Relaxed structures from a DFT study of interstitial H near the interface of SiO2 on Si0.75Ge0.25(110) strained to Si

They can include metastable forms and reference structures, such as a clean host or a free molecule. Learned potentials proposed many of the starting structures, and made any amorphous part.

A periodic cell (Ge24H7O73Si128, charge -1), relaxed in r2SCAN:
232
Lattice="10.8886 0 0 0 11.5491 0 -0.1192 0.8476 31.2664" pbc="T T T"
Si 1.51 4.111 0.588
Si 1.495 7.902 0.643
Si 1.577 0.375 0.656
Si 7.955 2.181 0.683
Si 2.877 6.042 0.672
Si 7.99 6.123 0.656
Si 2.751 9.896 0.733
H 10.64 9.88 0.705
Si 2.946 2.255 0.8
Si 7.986 9.993 0.784
Si 6.593 0.281 0.945
Si 6.724 4.169 0.874
Si 6.69 8.053 0.866
Si 9.891 9.921 2.081
Si 0.091 0.374 2.531
Si 9.516 2.21 2.496
Si 0.016 4.136 2.488
Si 9.509 6.045 2.495
Ge 0.105 7.896 2.607
Si 4.023 6.074 2.729
Si 4.008 9.92 2.72
Si 4.054 2.219 2.833
Ge 5.414 4.157 2.835
Ge 5.407 8.004 2.839
Si 5.336 0.285 2.87
Ge 8.341 9.905 4.41
Si 8.152 2.185 4.487
Si 1.285 4.179 4.52
Si 8.196 6.075 4.516
Si 6.842 0.232 4.648
Si 1.248 0.284 4.589
Si 2.68 6.055 4.635
Ge 2.611 2.223 4.682
Si 6.875 4.144 4.679
Si 1.315 7.948 4.664
Si 6.876 8.02 4.694
Ge 2.653 9.912 4.658
Si 10.834 0.229 6.534
Ge 9.472 2.171 6.491
Ge 10.862 4.159 6.517
Si 4.101 6.049 6.525
Si 9.502 6.102 6.48
Si 9.463 9.893 6.534
Si 5.479 0.259 6.562
Ge 4.092 2.209 6.611
Si 5.481 4.148 6.572
Si 5.45 7.979 6.567
Si 10.849 8.006 6.577
Si 4.095 9.904 6.578
Ge 8.123 6.07 8.433
Ge 1.342 0.268 8.483
Si 6.794 0.262 8.501
Si 2.703 2.221 8.542
Si 8.129 2.187 8.478
Si 1.337 4.11 8.494
Si 6.784 4.103 8.507
Ge 2.717 6.054 8.482
Si 1.336 8.002 8.491
Si 6.751 8.016 8.53
Si 2.74 9.878 8.51
Si 8.159 9.901 8.493
Si 9.49 2.184 10.402
Si -0.013 4.085 10.42
Si 4.076 6.085 10.437
Ge 9.544 6.063 10.406
Si 0.018 8.02 10.446
Si 9.511 9.899 10.418
Si -0.033 11.816 10.45
Si 4.01 2.199 10.477
Ge 5.416 4.123 10.467
Si 5.431 7.987 10.483
Si 4.035 9.862 10.479
Ge 5.406 11.814 10.453
Si 8.13 2.187 12.327
Si 2.677 2.183 12.407
Si 1.317 4.098 12.362
Si 6.78 4.09 12.422
Ge 8.134 6.049 12.392
Ge 2.676 6.06 12.36
Si 1.306 8.015 12.42
Si 6.743 7.988 12.441
Si 2.706 9.896 12.428
Ge 8.162 9.894 12.392
Si 1.342 11.801 12.371
Si 6.773 11.829 12.409
Si 4.053 2.164 14.317
Ge 9.516 2.209 14.258
Si 0.004 4.145 14.306
Si 5.423 4.065 14.341
Ge 4.096 6.058 14.34
Si 9.524 6.056 14.319
Si 5.417 11.819 14.331
Si -0.032 7.973 14.365
Si 5.423 8.025 14.399
Si 4.029 9.913 14.398
Si 9.481 9.859 14.383
Ge 0.013 11.774 14.358
Si 1.45 4.088 16.165
Ge 8.073 6.045 16.21
Si 2.773 2.157 16.275
Ge 8.197 2.183 16.275
Si 6.735 4.082 16.279
Si 2.723 6.022 16.273
Si 8.075 9.899 16.268
Si 1.346 11.838 16.349
Si 6.75 11.818 16.263
Ge 1.303 7.961 16.371
Si 6.686 8.01 16.393
Si 2.706 9.913 16.386
Si 0.181 4.181 18.08
Si 9.511 5.928 18.066
Si 4.107 2.168 18.228
Si 9.658 2.312 18.184
Si 5.436 4.098 18.248
Si 4.023 5.976 18.212
Si 9.406 9.953 18.174
Si 5.445 11.784 18.217
Si 10.663 7.961 18.258
Si -0.041 11.799 18.274
Si 5.28 7.931 18.365
Si 3.994 9.962 18.389
H 3.188 2.157 19.407
O 8.61 2.738 19.389
O 8.597 5.494 19.377
O 1.033 4.325 19.504
O 6.426 11.715 19.542
O 6.375 4.103 19.614
O 3.094 5.976 19.575
O 8.516 10.073 19.564
O 0.844 11.574 19.647
O 6.1 7.65 19.792
O 3.121 10.264 19.771
Si 7.956 4.115 19.945
Si 1.901 5.328 20.441
Si 0.271 7.915 20.538
Si 7.419 10.839 20.463
Si 1.767 10.638 20.596
O 1.001 6.538 21.024
O 1.073 9.242 21.018
H 9.836 7.951 21.19
Si 6.094 8.165 21.319
O 6.636 9.693 21.303
O 8.274 4.101 21.504
O 8.1 11.886 21.492
O 2.492 4.504 21.686
O 4.601 8.187 21.972
O 1.966 11.451 21.968
O 6.965 7.181 22.292
O 3.097 2.094 22.6
O 4.95 3.981 22.575
Si 3.356 3.683 22.748
Si 7.704 0.834 22.98
O 6.62 2.024 22.983
Si 8.732 4.588 22.953
O 9.187 6.149 23.006
Si 2.088 0.968 23.175
O 9.971 3.702 23.462
Si 8.093 7.257 23.476
Si 6.088 3.417 23.596
Si 4.408 8.319 23.578
O 8.399 8.856 23.607
O 0.707 1.67 23.651
O 6.985 11.153 23.704
O 9.027 1.259 23.781
O 7.371 4.379 23.829
O 3.178 9.275 23.958
Si 10.209 2.274 24.194
O 4.073 6.854 24.204
O 5.792 8.91 24.191
O 2.937 4.047 24.279
Si 7.198 9.703 24.336
O 2.695 11.767 24.48
O 0.788 10.081 24.864
O 5.349 3.267 25.037
O 7.832 6.855 25.044
H 0.352 9.231 24.96
Si 2.391 10.254 24.986
Si 3.907 3.797 25.565
O 10.122 2.527 25.797
Si 3.61 6.701 25.757
O 2.016 6.99 25.914
O 7.545 9.932 25.889
O 10.301 7.156 26.096
H 6.406 12.22 26.19
O 9.076 4.883 26.322
O 4.012 5.235 26.309
Si 8.821 6.481 26.281
O 3.292 2.684 26.536
O 2.902 9.995 26.505
O 4.42 7.836 26.556
Si 6.7 10.947 26.849
Si 9.477 3.449 26.967
Si 0.788 7.087 26.965
Si 4.091 9.236 27.304
O 5.339 10.223 27.279
O 8.174 7.055 27.641
O 8.153 2.809 27.651
O 1.415 1.347 27.825
O 0.91 8.403 27.872
Si 2.678 2.33 27.978
O 0.853 5.846 27.968
O 10.508 3.626 28.202
O 7.549 11.184 28.174
O 9.916 12.156 28.599
O 2.201 3.708 28.692
O 3.83 8.803 28.844
O 9.631 9.567 28.77
O 3.762 1.558 28.896
Si 0.803 4.507 28.853
O 7.457 4.971 28.94
Si 7.492 3.371 29.027
Si 7.465 6.57 29.011
Si 8.877 10.986 29.023
Si 0.583 12.187 29.016
O 5.961 2.885 29.096
O 5.948 7.141 29.071
Si 0.305 9.26 29.094
O 1.115 10.663 29.161
Si 4.775 7.945 29.859
Si 4.823 2.147 29.965
O 8.329 2.923 30.35
O 8.339 7.024 30.308
O 0.74 1.409 30.427
O 0.554 4.855 30.408
O 0.475 8.53 30.522
O 8.456 11.101 30.545
O 3.827 6.904 30.659
O 5.5 0.99 30.858
O 4.037 3.181 30.928
O 5.499 8.976 30.867
H 3.594 10.761 30.873
H 5.654 5.056 31.004

A periodic cell (Ge24H7O73Si128, charge -1), relaxed in r2SCAN:
232
Lattice="10.8886 0 0 0 11.5491 0 -0.1192 0.8476 31.2664" pbc="T T T"
Si 1.512 0.331 0.644
Si 7.93 2.174 0.643
Si 1.537 4.071 0.582
H 10.607 5.99 0.602
Si 7.935 6.074 0.593
Si 1.524 7.942 0.65
Si 2.858 6.035 0.705
Si 2.781 9.91 0.708
Si 2.932 2.204 0.789
Si 8.073 9.916 0.821
Si 6.648 0.211 0.855
Si 6.665 4.135 0.858
Si 6.693 8.024 0.857
Si 9.828 6.004 1.937
Si -0.008 0.291 2.514
Si 9.487 2.19 2.478
Si 0.07 4.044 2.491
Ge 0.06 7.99 2.559
Si 9.532 9.911 2.641
Si 4.039 6.049 2.728
Si 4.002 9.909 2.719
Si 5.359 0.253 2.793
Si 4.06 2.19 2.813
Ge 5.405 7.998 2.83
Ge 5.42 4.129 2.855
Si 8.293 6.05 4.385
Si 8.141 2.211 4.483
Si 1.277 4.15 4.534
Si 1.23 0.266 4.551
Si 6.789 0.289 4.632
Si 2.661 6.041 4.612
Si 1.284 7.934 4.625
Ge 2.632 9.895 4.649
Ge 8.161 9.881 4.617
Ge 2.611 2.192 4.665
Si 6.894 4.19 4.692
Si 6.852 7.883 4.702
Si 9.434 6.089 6.441
Si 10.836 0.242 6.517
Ge 9.461 2.172 6.487
Ge 10.839 4.17 6.521
Si 4.075 6.039 6.513
Si 5.445 0.253 6.568
Ge 4.069 2.205 6.61
Si 5.465 4.138 6.555
Si 5.424 7.973 6.569
Si 10.836 7.957 6.561
Si 4.068 9.895 6.577
Si 9.505 9.882 6.585
Ge 8.122 6.061 8.434
Ge 1.328 0.267 8.481
Si 6.782 0.262 8.495
Si 2.683 2.22 8.543
Si 8.113 2.19 8.472
Si 1.316 4.108 8.495
Si 6.763 4.106 8.498
Ge 2.704 6.048 8.478
Si 1.319 7.991 8.482
Si 6.734 7.998 8.529
Si 2.718 9.872 8.509
Si 8.133 9.891 8.502
Si 9.474 2.188 10.4
Si -0.027 4.088 10.426
Si 4.064 6.084 10.434
Ge 9.525 6.061 10.416
Si 0.004 8.015 10.441
Si 9.499 9.897 10.419
Ge 5.392 11.814 10.449
Si 10.837 11.819 10.445
Si 3.998 2.201 10.475
Ge 5.406 4.123 10.464
Si 5.417 7.986 10.484
Si 4.021 9.861 10.475
Si 8.119 2.194 12.327
Si 2.667 2.188 12.406
Si 1.306 4.102 12.365
Si 6.767 4.095 12.422
Ge 2.665 6.065 12.358
Ge 8.123 6.053 12.403
Si 1.295 8.02 12.416
Si 6.73 7.992 12.443
Si 2.695 9.901 12.425
Ge 8.149 9.899 12.393
Si 1.331 11.807 12.365
Si 6.762 11.835 12.406
Si 4.044 2.174 14.317
Ge 9.508 2.22 14.257
Si 5.413 4.075 14.343
Si -0.002 4.155 14.311
Ge 4.087 6.069 14.338
Si 9.517 6.066 14.326
Si 5.409 11.829 14.331
Si -0.04 7.983 14.364
Si 5.414 8.036 14.402
Si 4.02 9.923 14.396
Si 9.473 9.868 14.381
Ge 0.004 11.784 14.355
Si 1.445 4.102 16.171
Ge 8.069 6.059 16.218
Si 2.767 2.171 16.276
Ge 8.192 2.199 16.277
Si 6.728 4.096 16.282
Si 2.718 6.038 16.272
Si 8.07 9.913 16.27
Si 6.746 11.833 16.263
Si 1.339 11.853 16.345
Ge 1.297 7.977 16.372
Si 6.682 8.024 16.396
Si 2.701 9.929 16.385
Si 0.182 4.2 18.09
Si 9.509 5.946 18.073
Si 4.103 2.186 18.228
Si 9.656 2.331 18.186
Si 4.022 6 18.21
Si 9.4 9.973 18.179
Si 5.447 11.806 18.221
Si 5.431 4.117 18.252
Si 10.659 7.981 18.263
Si -0.045 11.817 18.271
Si 5.279 7.955 18.369
Si 3.995 9.983 18.384
H 3.184 2.171 19.407
O 8.608 2.755 19.392
O 8.594 5.512 19.384
O 1.036 4.345 19.513
O 6.432 11.749 19.546
O 6.373 4.12 19.617
O 3.084 6.012 19.566
O 8.514 10.103 19.571
O 0.845 11.592 19.641
O 6.087 7.687 19.805
O 3.121 10.28 19.766
Si 7.954 4.132 19.949
Si 1.904 5.356 20.443
Si 0.271 7.939 20.543
Si 7.419 10.871 20.472
Si 1.77 10.659 20.591
O 0.998 6.561 21.028
O 1.074 9.266 21.021
H 9.836 7.98 21.194
Si 6.097 8.206 21.331
O 6.632 9.734 21.315
O 8.272 4.118 21.508
O 8.094 11.898 21.521
O 2.519 4.543 21.684
O 4.619 8.233 22.009
O 1.976 11.48 21.957
O 6.983 7.227 22.291
O 3.116 2.127 22.573
O 4.977 4.005 22.58
Si 3.38 3.713 22.741
Si 7.718 0.849 23.013
O 6.624 2.029 23.005
Si 8.745 4.614 22.95
O 9.195 6.178 22.991
Si 2.108 1.005 23.155
O 9.997 3.744 23.454
Si 8.11 7.29 23.472
O 0.732 1.713 23.636
Si 6.107 3.432 23.606
Si 4.442 8.355 23.619
O 8.419 8.885 23.647
O 9.055 1.3 23.77
O 7.395 4.387 23.838
O 7.035 11.184 23.799
O 3.203 9.301 23.994
Si 10.235 2.313 24.183
O 4.113 6.879 24.22
O 5.822 8.943 24.248
O 2.959 4.067 24.274
Si 7.235 9.724 24.417
O 2.72 11.81 24.459
O 0.801 10.138 24.842
O 5.366 3.283 25.046
O 7.835 6.858 25.025
H 0.357 9.297 24.967
Si 2.404 10.307 24.984
Si 3.92 3.81 25.566
O 10.144 2.557 25.787
Si 3.599 6.702 25.754
O 1.988 6.913 25.845
O 7.607 9.921 25.975
O 10.283 7.182 26.139
O 9.085 4.901 26.33
O 4.029 5.245 26.314
Si 8.804 6.493 26.279
O 3.291 2.688 26.519
O 2.891 10.077 26.513
H 6.683 12.243 26.512
O 4.332 7.865 26.583
Si 0.804 7.054 26.94
Si 9.483 3.461 26.961
Si 6.791 10.876 27.022
O 5.335 10.248 27.224
Si 4.062 9.289 27.307
O 8.152 2.813 27.623
O 8.077 7.059 27.596
O 1.361 1.386 27.788
O 1.054 8.371 27.824
Si 2.665 2.317 27.951
O 0.855 5.827 27.963
O 10.504 3.617 28.207
O 7.516 10.865 28.461
O 9.875 12.063 28.587
O 2.214 3.692 28.685
O 9.748 9.459 28.705
O 3.734 1.493 28.848
Si 0.813 4.488 28.85
O 7.325 4.962 28.868
Si 7.346 6.562 28.946
O 3.813 8.904 28.861
O 5.935 2.816 29.045
Si 7.446 3.368 28.979
O 5.835 7.145 29.016
Si 0.435 9.242 29.025
Si 0.557 12.178 28.967
O 1.171 10.683 29.064
Si 8.97 10.819 29.12
Si 4.819 2.047 29.916
Si 4.728 7.989 29.853
O 8.211 7.02 30.232
O 8.3 2.957 30.304
O 0.696 1.36 30.405
O 0.576 4.815 30.407
O 0.608 8.585 30.476
O 3.761 6.97 30.656
O 8.884 10.884 30.723
O 5.558 0.891 30.767
O 4.032 3.026 30.927
O 5.507 8.984 30.858
H 3.625 10.832 30.853
H 5.566 4.999 31.01

A periodic cell (Ge24H7O73Si128, net moment 1 μB), relaxed in r2SCAN:
232
Lattice="10.8886 0 0 0 11.5491 0 -0.1192 0.8476 31.2664" pbc="T T T"
Si 8.465 5.564 0.477
Si 1.499 0.329 0.617
Si 7.958 2.084 0.633
Si 1.498 4.092 0.55
Si 1.46 7.9 0.646
Si 2.847 6.031 0.684
Si 2.72 9.885 0.71
Si 6.632 0.174 0.845
Si 2.907 2.212 0.776
Si 6.748 4.052 0.843
Si 8.103 9.921 0.79
Si 6.619 8.14 0.855
H 7.274 6.772 1.056
Si 0.012 0.296 2.509
Si 9.503 2.192 2.461
Si 0.041 4.101 2.477
Si 9.543 6.003 2.522
Ge 0.029 7.947 2.573
Si 9.545 9.914 2.624
Si 4.025 6.058 2.708
Si 3.944 9.948 2.721
Si 5.348 0.259 2.778
Si 4.06 2.205 2.788
Ge 5.428 4.15 2.795
Ge 5.335 8.044 2.814
Si 8.162 2.197 4.467
Si 1.297 4.145 4.509
Si 8.203 6.061 4.52
Si 1.23 0.282 4.555
Si 6.783 0.296 4.615
Si 2.671 6.041 4.607
Si 1.301 7.941 4.619
Ge 8.18 9.909 4.601
Ge 2.631 2.195 4.655
Si 6.863 4.14 4.66
Si 6.815 7.956 4.663
Ge 2.622 9.914 4.668
Si 10.841 0.258 6.517
Ge 9.458 2.181 6.488
Ge -0.025 4.159 6.504
Si 4.082 6.046 6.508
Si 9.485 6.095 6.491
Si 5.46 0.259 6.565
Ge 4.083 2.209 6.602
Si 5.473 4.148 6.556
Si 5.43 7.977 6.569
Si 10.858 7.982 6.556
Si 4.079 9.904 6.576
Si 9.51 9.895 6.58
Ge 8.123 6.065 8.448
Ge 1.339 0.275 8.476
Si 6.791 0.269 8.494
Si 2.698 2.227 8.537
Si 8.119 2.197 8.475
Si 1.329 4.114 8.487
Si 6.769 4.109 8.5
Ge 2.714 6.055 8.475
Si 1.334 8.002 8.482
Si 6.747 8.009 8.525
Si 2.732 9.882 8.51
Si 8.145 9.901 8.5
Si 9.485 2.195 10.398
Si -0.015 4.093 10.418
Si 4.071 6.092 10.433
Ge 9.54 6.068 10.42
Si 0.015 8.024 10.439
Si 9.511 9.905 10.417
Si -0.039 11.827 10.443
Ge 5.402 11.821 10.448
Si 4.006 2.207 10.472
Ge 5.41 4.13 10.464
Si 5.425 7.993 10.479
Si 4.031 9.869 10.477
Si 8.129 2.199 12.326
Si 2.675 2.193 12.403
Si 1.315 4.108 12.359
Si 6.777 4.101 12.419
Ge 2.673 6.071 12.357
Ge 8.13 6.059 12.401
Si 1.304 8.026 12.415
Si 6.74 7.998 12.437
Si 2.703 9.907 12.425
Ge 8.158 9.905 12.389
Si 1.339 11.812 12.364
Si 6.772 11.841 12.404
Si 4.052 2.177 14.312
Ge 9.515 2.224 14.257
Si 5.421 4.079 14.338
Si 0.004 4.158 14.304
Ge 4.096 6.072 14.336
Si 9.525 6.069 14.323
Si 5.415 11.832 14.327
Si -0.033 7.987 14.362
Si 5.421 8.04 14.396
Si 4.027 9.927 14.395
Si 9.481 9.872 14.379
Ge 0.011 11.788 14.353
Si 1.451 4.104 16.162
Ge 8.073 6.06 16.213
Si 2.772 2.173 16.27
Ge 8.197 2.2 16.275
Si 6.734 4.097 16.277
Si 2.722 6.04 16.268
Si 8.075 9.915 16.266
Si 6.752 11.834 16.259
Si 1.347 11.854 16.343
Ge 1.302 7.979 16.37
Si 6.688 8.026 16.389
Si 2.706 9.929 16.382
Si 0.184 4.2 18.08
Si 9.512 5.946 18.07
Si 4.106 2.186 18.223
Si 9.66 2.33 18.185
Si 5.434 4.116 18.247
Si 4.027 5.999 18.208
Si 9.406 9.974 18.177
Si 5.449 11.806 18.216
Si 10.662 7.98 18.26
Si -0.04 11.816 18.27
Si 5.283 7.954 18.362
Si 3.999 9.982 18.383
H 3.182 2.17 19.398
O 8.612 2.755 19.388
O 8.596 5.51 19.377
O 1.041 4.344 19.499
O 6.435 11.749 19.538
O 6.376 4.118 19.61
O 3.088 6.011 19.561
O 8.518 10.107 19.567
O 0.85 11.589 19.639
O 6.1 7.688 19.792
O 3.125 10.278 19.764
Si 7.956 4.131 19.946
Si 1.906 5.351 20.435
Si 0.275 7.934 20.542
Si 7.421 10.873 20.467
Si 1.774 10.655 20.591
O 1.001 6.555 21.024
O 1.08 9.26 21.019
H 9.84 7.976 21.191
Si 6.103 8.205 21.319
O 6.635 9.734 21.308
O 8.273 4.118 21.505
O 8.089 11.903 21.517
O 2.517 4.528 21.671
O 4.621 8.226 21.991
O 1.979 11.474 21.958
O 6.987 7.227 22.282
O 3.119 2.117 22.586
O 4.971 4.003 22.58
Si 3.375 3.706 22.736
Si 8.741 4.611 22.95
Si 7.711 0.848 23.01
O 6.615 2.027 23.013
O 9.194 6.175 22.998
Si 2.105 0.996 23.159
O 9.992 3.74 23.456
Si 8.107 7.288 23.468
O 0.728 1.705 23.636
Si 6.1 3.432 23.608
Si 4.442 8.347 23.598
O 8.42 8.882 23.652
O 9.049 1.296 23.771
O 7.391 4.385 23.838
O 7.031 11.181 23.794
O 3.203 9.291 23.979
Si 10.23 2.307 24.176
O 4.115 6.871 24.203
O 5.819 8.936 24.234
O 2.946 4.072 24.265
Si 7.228 9.721 24.409
O 2.704 11.794 24.469
H 0.368 9.238 24.816
O 0.789 10.101 24.827
O 5.353 3.29 25.049
O 7.826 6.856 25.025
Si 2.389 10.283 24.969
Si 3.903 3.814 25.557
Si 3.603 6.707 25.736
O 10.139 2.549 25.784
O 1.997 6.964 25.833
O 7.58 9.919 25.975
O 10.281 7.184 26.125
O 9.086 4.901 26.331
O 4.002 5.248 26.312
Si 8.804 6.492 26.266
O 3.267 2.694 26.513
O 2.863 10.039 26.506
H 6.658 12.254 26.488
O 4.362 7.86 26.565
Si 9.473 3.454 26.949
Si 0.803 7.047 26.919
Si 6.763 10.889 27.002
O 5.306 10.269 27.225
Si 4.058 9.276 27.285
O 8.132 2.819 27.613
O 8.088 7.055 27.596
O 1.389 1.32 27.793
Si 2.662 2.296 27.944
O 0.87 5.769 27.879
O 1.029 8.316 27.881
O 10.484 3.59 28.211
O 7.49 10.89 28.447
O 9.878 12.043 28.547
O 2.187 3.648 28.707
O 9.702 9.44 28.682
O 3.759 1.51 28.841
Si 0.8 4.473 28.818
O 3.822 8.865 28.84
Si 7.478 3.362 28.996
O 7.466 4.969 28.967
Si 7.385 6.572 28.957
O 5.847 7.079 29.012
Si 0.373 9.195 29.048
Si 0.551 12.139 28.961
O 5.94 2.887 29.081
O 1.126 10.629 29.129
Si 8.95 10.818 29.08
Si 4.737 7.944 29.816
Si 4.818 2.088 29.916
O 8.215 7.14 30.246
O 8.321 2.857 30.298
O 0.669 1.348 30.391
O 0.561 4.875 30.366
O 0.48 8.522 30.513
O 3.768 6.959 30.656
O 8.889 10.891 30.691
O 5.532 0.911 30.764
O 5.545 8.942 30.804
O 4.015 3.066 30.925
H 3.582 10.737 30.865
H 5.7 5.059 30.965

A periodic cell (Ge24H7O73Si128, charge +1), relaxed in r2SCAN:
232
Lattice="10.8886 0 0 0 11.5491 0 -0.1192 0.8476 31.2664" pbc="T T T"
H 10.869 9.502 0.197
Si 1.407 4.111 0.5
Si 1.499 0.376 0.606
Si 7.93 2.191 0.628
Si 2.974 5.85 0.631
Si 7.96 6.111 0.613
Si 1.038 8.553 0.615
Si 2.898 2.269 0.761
Si 6.677 4.171 0.822
Si 6.717 8.072 0.834
Si 2.842 10.002 0.79
Si 8.043 9.99 0.835
Si 6.606 0.271 0.892
Si 9.482 2.223 2.45
Si 0.004 0.326 2.501
Si 10.875 4.155 2.46
Si 9.461 6.052 2.465
Si 4.005 6.17 2.71
Ge 10.871 7.955 2.66
Si 9.517 9.955 2.652
Si 5.348 0.342 2.825
Si 4 2.249 2.798
Ge 5.37 4.18 2.778
Ge 5.431 8.067 2.8
Si 4.035 9.98 2.77
Si 1.222 0.308 4.545
Si 8.146 2.253 4.46
Si 1.266 4.197 4.488
Si 8.19 6.083 4.508
Si 2.651 6.079 4.61
Ge 8.164 9.962 4.623
Si 6.777 0.357 4.651
Ge 2.588 2.24 4.665
Si 6.821 4.19 4.654
Si 1.298 7.979 4.652
Si 6.824 7.989 4.697
Ge 2.634 9.944 4.665
Si 10.829 0.288 6.509
Ge 9.447 2.223 6.482
Ge 10.856 4.194 6.503
Si 4.074 6.075 6.509
Si 9.482 6.124 6.481
Si 5.441 0.299 6.583
Ge 4.058 2.246 6.605
Si 5.456 4.177 6.565
Si 5.419 8.007 6.582
Si 10.843 8.019 6.574
Si 4.07 9.936 6.585
Si 9.494 9.932 6.595
Ge 8.109 6.091 8.438
Ge 1.324 0.302 8.475
Si 6.776 0.298 8.508
Si 8.112 2.221 8.475
Si 2.683 2.252 8.543
Si 1.323 4.14 8.487
Si 6.762 4.132 8.502
Ge 2.701 6.083 8.475
Si 1.321 8.028 8.495
Si 6.735 8.035 8.534
Si 2.719 9.908 8.515
Si 8.129 9.93 8.511
Si 10.839 0.295 10.445
Si 9.477 2.212 10.398
Si -0.027 4.111 10.416
Si 4.062 6.11 10.432
Ge 9.529 6.087 10.413
Si 0.002 8.043 10.447
Si 9.499 9.924 10.424
Ge 5.391 0.292 10.46
Si 3.998 2.226 10.475
Ge 5.401 4.149 10.465
Si 5.413 8.012 10.483
Si 4.02 9.89 10.48
Si 8.119 2.211 12.325
Si 2.665 2.206 12.404
Si 1.306 4.12 12.358
Si 6.769 4.112 12.418
Ge 2.662 6.082 12.356
Ge 8.119 6.071 12.397
Si 1.295 8.038 12.418
Si 6.731 8.011 12.436
Si 2.693 9.919 12.428
Ge 8.147 9.918 12.393
Si 1.332 11.824 12.364
Si 6.764 11.853 12.413
Si 4.044 2.184 14.312
Ge 9.507 2.229 14.255
Si 5.413 4.085 14.336
Si -0.006 4.163 14.304
Ge 4.088 6.077 14.332
Si 9.517 6.075 14.32
Si 5.406 11.839 14.334
Si -0.043 7.992 14.362
Si 5.412 8.044 14.392
Si 4.02 9.933 14.396
Si 9.475 9.879 14.377
Ge 0.003 11.795 14.352
Si 1.442 4.105 16.163
Ge 8.069 6.059 16.212
Si 2.764 2.174 16.27
Ge 8.19 2.2 16.273
Si 6.728 4.098 16.273
Si 2.713 6.04 16.262
Si 8.067 9.917 16.259
Si 6.742 11.835 16.266
Si 1.341 11.855 16.34
Ge 1.295 7.978 16.366
Si 6.684 8.025 16.378
Si 2.697 9.929 16.381
Si 0.183 4.195 18.088
Si 9.508 5.939 18.073
Si 4.097 2.182 18.225
Si 9.656 2.326 18.182
Si 5.424 4.112 18.241
Si 4.021 5.995 18.199
Si 9.401 9.965 18.166
Si 5.435 11.797 18.225
Si 5.284 7.945 18.347
Si 10.659 7.975 18.255
Si -0.049 11.811 18.265
Si 3.989 9.968 18.385
H 3.169 2.176 19.396
O 8.599 2.744 19.378
O 8.593 5.499 19.379
O 1.045 4.337 19.505
O 6.42 11.726 19.546
O 6.366 4.115 19.602
O 3.086 6.009 19.553
O 8.509 10.088 19.551
O 0.842 11.577 19.632
O 6.125 7.664 19.758
O 3.102 10.242 19.763
Si 7.945 4.12 19.941
Si 1.913 5.347 20.438
Si 0.264 7.919 20.537
Si 7.415 10.843 20.461
Si 1.755 10.638 20.586
O 1.005 6.55 21.023
O 1.04 9.258 21.039
H 9.821 7.942 21.172
Si 6.126 8.158 21.292
O 6.642 9.694 21.301
O 8.25 4.091 21.502
O 8.092 11.867 21.51
O 2.536 4.535 21.676
O 4.64 8.166 21.957
O 1.956 11.454 21.958
O 7.008 7.171 22.251
O 3.114 2.109 22.556
O 4.987 3.976 22.587
Si 3.388 3.694 22.732
Si 8.745 4.569 22.941
Si 7.723 0.813 23.003
O 6.634 1.996 23.014
O 9.215 6.126 22.988
Si 2.121 0.984 23.148
O 9.998 3.691 23.429
Si 8.131 7.248 23.434
Si 6.114 3.397 23.612
Si 4.474 8.305 23.562
O 8.452 8.846 23.562
O 0.747 1.67 23.663
O 9.073 1.239 23.755
O 7.406 4.349 23.849
O 7.046 11.147 23.796
O 3.249 9.272 23.936
H 0.422 9.634 24.146
Si 10.235 2.269 24.166
O 4.152 6.84 24.192
O 5.855 8.888 24.192
O 2.962 4.036 24.27
Si 7.268 9.667 24.347
O 2.744 11.767 24.436
Si 2.445 10.253 24.943
O 7.851 6.856 25.007
O 0.861 9.919 24.951
O 5.366 3.24 25.052
Si 3.924 3.783 25.558
Si 3.638 6.674 25.721
O 10.114 2.524 25.772
O 2.033 6.908 25.799
O 7.679 9.796 25.902
O 10.301 7.146 26.11
O 9.056 4.883 26.328
O 4.045 5.219 26.306
Si 8.82 6.484 26.253
O 3.276 2.681 26.534
O 2.938 10.053 26.477
O 4.384 7.826 26.568
H 6.962 12.143 26.641
Si 9.448 3.434 26.928
Si 0.833 7.019 26.865
Si 6.926 10.726 26.999
O 5.405 10.238 27.132
Si 4.133 9.278 27.232
O 8.121 2.794 27.621
O 8.143 7.06 27.61
O 1.397 1.27 27.779
O 0.887 5.738 27.839
Si 2.652 2.269 27.947
O 1.102 8.261 27.859
O 10.463 3.565 28.189
O 7.633 10.473 28.429
O 9.949 11.825 28.524
O 2.154 3.607 28.728
Si 0.777 4.451 28.774
O 3.898 8.932 28.809
O 3.735 1.497 28.877
O 7.384 4.97 28.909
Si 0.612 12.026 28.941
Si 7.457 3.371 28.979
Si 7.447 6.568 28.971
O 5.933 2.861 29.088
O 5.938 7.167 29.09
Si 0.609 9.079 29.131
O 9.887 9.268 29.106
O 1.282 10.556 29.125
Si 9.031 10.647 29.171
Si 4.795 8.046 29.813
Si 4.797 2.1 29.929
O 8.31 2.947 30.308
O 0.502 4.875 30.325
O 8.329 6.99 30.283
O 0.691 1.26 30.369
O 3.756 7.044 30.609
O 1.037 8.366 30.562
O 8.736 11.053 30.696
O 5.494 0.95 30.828
O 3.999 3.12 30.913
O 5.495 9.031 30.874
H 3.58 10.75 30.857
H 5.598 5.071 30.959
